Relaxed surfaces of NbTi5Fe4 (R-3m)

Miller indices refer to the conventional cell with roughly a = 4.2 Å, c = 26.4 Å. A slab's termination, or an adsorbate's site, needn't be the most stable one. Unless it was free, the lattice is the bulk crystal's, which may come from another functional.

A (0001) slab (16 Fe, 4 Nb and 20 Ti atoms), relaxed in r2SCAN with the first 20 atoms held:
40
Lattice="4.2118 0 0 0 7.295 0 0 0 31.4311" pbc="T T F"
Fe 2.106 1.216 11.595
Fe 0 4.863 11.595
Ti 0 0 12.418
Ti 2.106 3.647 12.418
Fe 0 2.432 13.31
Fe 2.106 6.079 13.31
Ti 2.106 1.216 14.148
Ti 0 4.863 14.148
Nb 0 0 15.193
Nb 2.106 3.647 15.193
Ti 0 2.432 16.238
Ti 2.106 6.079 16.238
Fe 2.106 1.216 17.077
Fe 0 4.863 17.077
Ti 0 0 17.968
Ti 2.106 3.647 17.968
Fe 0 2.432 18.792
Fe 2.106 6.079 18.792
Ti 2.106 1.216 19.617
Ti 0 4.863 19.617
Ti 0 -0.001 7.534
Ti 2.106 3.647 7.534
Fe 0 2.431 8.38
Fe 2.106 6.079 8.38
Ti 2.106 1.216 9.044
Ti 0 4.862 9.044
Fe 0 -0.001 9.887
Fe 2.106 3.647 9.887
Ti 0 2.431 10.764
Ti 2.106 6.079 10.764
Fe 2.106 3.643 20.495
Fe 0 7.288 20.47
Ti 0 2.45 21.323
Ti 2.106 6.071 21.306
Fe 2.106 1.171 22.046
Fe 0 4.885 22.156
Ti 0 0.164 22.969
Ti 2.106 3.414 22.998
Nb 2.106 6.094 24.032
Nb 0 4.65 24.506

A (10-11) slab (24 Fe, 6 Nb and 30 Ti atoms), relaxed in r2SCAN:
60
Lattice="8.4235 0 0 -2.1059 8.9311 0 0 0 25.6206" pbc="T T F"
Nb -0.002 2.721 7.412
Ti 6.329 5.994 7.862
Ti 2.098 6.189 7.951
Ti 2.368 0.966 8.431
Ti 6.032 0.999 8.404
Fe 1.984 3.595 8.385
Fe 6.438 3.603 8.37
Fe 4.21 7.054 8.93
Fe 0.02 7.126 8.974
Ti 4.195 4.52 9.121
Ti 0.022 4.712 9.318
Fe 0.003 2.074 9.538
Fe 4.205 2.007 9.634
Ti 6.322 8.178 9.556
Ti 2.104 8.227 9.891
Fe 6.306 5.657 10.242
Fe 2.123 5.688 10.286
Ti 2.108 3.178 10.672
Ti 6.311 3.192 10.673
Nb 6.492 0.489 10.828
Nb 1.907 0.499 10.903
Ti 4.245 6.621 11.276
Ti -0.026 6.712 11.388
Fe 4.212 4.171 11.719
Fe -0.001 4.22 11.791
Ti 4.225 1.605 12.087
Ti -0.02 1.766 12.265
Fe 6.325 7.714 12.416
Fe 2.113 7.762 12.405
Ti 2.106 5.21 12.81
Ti 6.318 5.21 12.81
Fe 2.099 2.659 13.215
Fe 6.311 2.707 13.205
Ti 4.232 8.655 13.356
Ti -0.014 8.816 13.533
Fe 4.213 6.2 13.829
Fe 0 6.249 13.902
Ti 4.238 3.709 14.233
Ti -0.034 3.8 14.345
Nb 4.411 0.991 14.717
Nb -0.174 1 14.792
Ti 2.103 7.243 14.949
Ti 6.325 7.229 14.948
Fe 2.089 4.733 15.335
Fe 6.329 4.764 15.378
Ti 2.108 2.194 15.73
Fe 0.007 8.413 15.987
Ti 6.313 2.243 16.064
Fe 4.209 8.346 16.083
Ti 4.189 5.709 16.303
Ti 0.017 5.901 16.499
Fe 4.191 3.295 16.646
Fe 0.002 3.367 16.691
Ti 0.285 0.49 17.217
Ti 3.949 0.523 17.189
Fe 2.228 6.826 17.236
Fe 6.197 6.818 17.25
Ti 2.113 4.232 17.67
Ti 6.306 4.427 17.759
Nb 4.214 7.7 18.209

A (11-20) slab (20 Fe, 5 Nb and 25 Ti atoms), relaxed in r2SCAN:
50
Lattice="7.295 0 0 2.4317 8.848 0 0 0 23.2035" pbc="T T F"
Nb 0 0 7.072
Ti 2.459 1.145 7.388
Ti 7.348 2.854 7.423
Ti 4.863 4.424 7.389
Ti 2.379 5.994 7.423
Ti 7.267 7.703 7.388
Fe 5.042 1.814 7.64
Fe 2.47 3.601 7.62
Fe 7.257 5.247 7.62
Fe 4.685 7.034 7.64
Nb 3.647 0 9.344
Ti 6.144 0.973 9.434
Ti 3.583 7.875 9.434
Fe 1.207 1.824 9.465
Ti 3.679 2.769 9.521
Fe 6.082 3.586 9.522
Ti 1.216 4.424 9.548
Fe 3.644 5.262 9.522
Ti 6.047 6.079 9.521
Fe 8.519 7.024 9.465
Nb 0 0 11.602
Ti 2.455 0.998 11.602
Fe 4.867 1.839 11.602
Ti 7.28 2.737 11.602
Fe 2.432 3.571 11.602
Ti 4.863 4.424 11.602
Fe 7.294 5.277 11.602
Ti 2.447 6.111 11.602
Fe 4.86 7.009 11.602
Ti 7.272 7.85 11.602
Fe 1.207 1.824 13.739
Ti 3.679 2.769 13.682
Fe 6.082 3.586 13.681
Ti 1.216 4.424 13.655
Fe 3.644 5.262 13.681
Ti 6.047 6.079 13.682
Fe 8.519 7.024 13.739
Ti 6.144 0.973 13.769
Ti 3.583 7.875 13.769
Nb 3.647 0 13.859
Fe 5.042 1.814 15.564
Fe 2.47 3.601 15.584
Fe 7.257 5.247 15.584
Fe 4.685 7.034 15.564
Ti 2.459 1.145 15.815
Ti 7.348 2.854 15.78
Ti 4.863 4.424 15.814
Ti 2.379 5.994 15.78
Ti 7.267 7.703 15.815
Nb 0 0 16.131

A (1 0 -1 10) slab (20 Fe, 5 Nb and 25 Ti atoms), relaxed in r2SCAN:
50
Lattice="4.2118 0 0 0 15.037 0 0 0 23.6239" pbc="T T F"
Nb 2.106 9.25 7.28
Ti 0 10.752 7.398
Ti 0 14.243 7.451
Ti 0 1.997 7.561
Ti 0 4.846 7.649
Fe 2.106 0.571 7.689
Ti 0 7.653 7.675
Fe 2.106 3.436 7.826
Fe 2.106 6.336 7.863
Fe 2.106 12.07 7.865
Nb 0 12.367 9.405
Ti 2.106 14.057 9.55
Fe 0 0.409 9.58
Ti 2.106 1.955 9.632
Fe 0 3.406 9.729
Ti 2.106 7.757 9.744
Fe 0 9.242 9.677
Ti 2.106 10.664 9.72
Ti 2.106 4.84 9.768
Fe 0 6.304 9.775
Nb 2.106 0.291 11.812
Ti 0 1.897 11.774
Fe 2.106 3.369 11.843
Ti 0 4.86 11.828
Fe 2.106 6.349 11.839
Ti 0 7.809 11.812
Fe 2.106 9.27 11.785
Ti 0 10.758 11.796
Fe 2.106 12.25 11.781
Ti 0 13.722 11.85
Fe 0 9.315 13.849
Ti 2.106 4.954 13.904
Fe 0 6.377 13.947
Ti 2.106 7.862 13.88
Ti 2.106 10.779 13.856
Fe 0 12.212 13.895
Fe 0 0.173 14.044
Ti 2.106 13.663 13.992
Ti 2.106 1.562 14.074
Nb 0 3.252 14.219
Fe 2.106 3.549 15.759
Fe 2.106 9.283 15.761
Fe 2.106 12.183 15.797
Fe 2.106 0.011 15.935
Ti 0 7.966 15.949
Ti 0 10.773 15.975
Ti 0 13.622 16.063
Ti 0 1.376 16.173
Ti 0 4.866 16.226
Nb 2.106 6.369 16.344
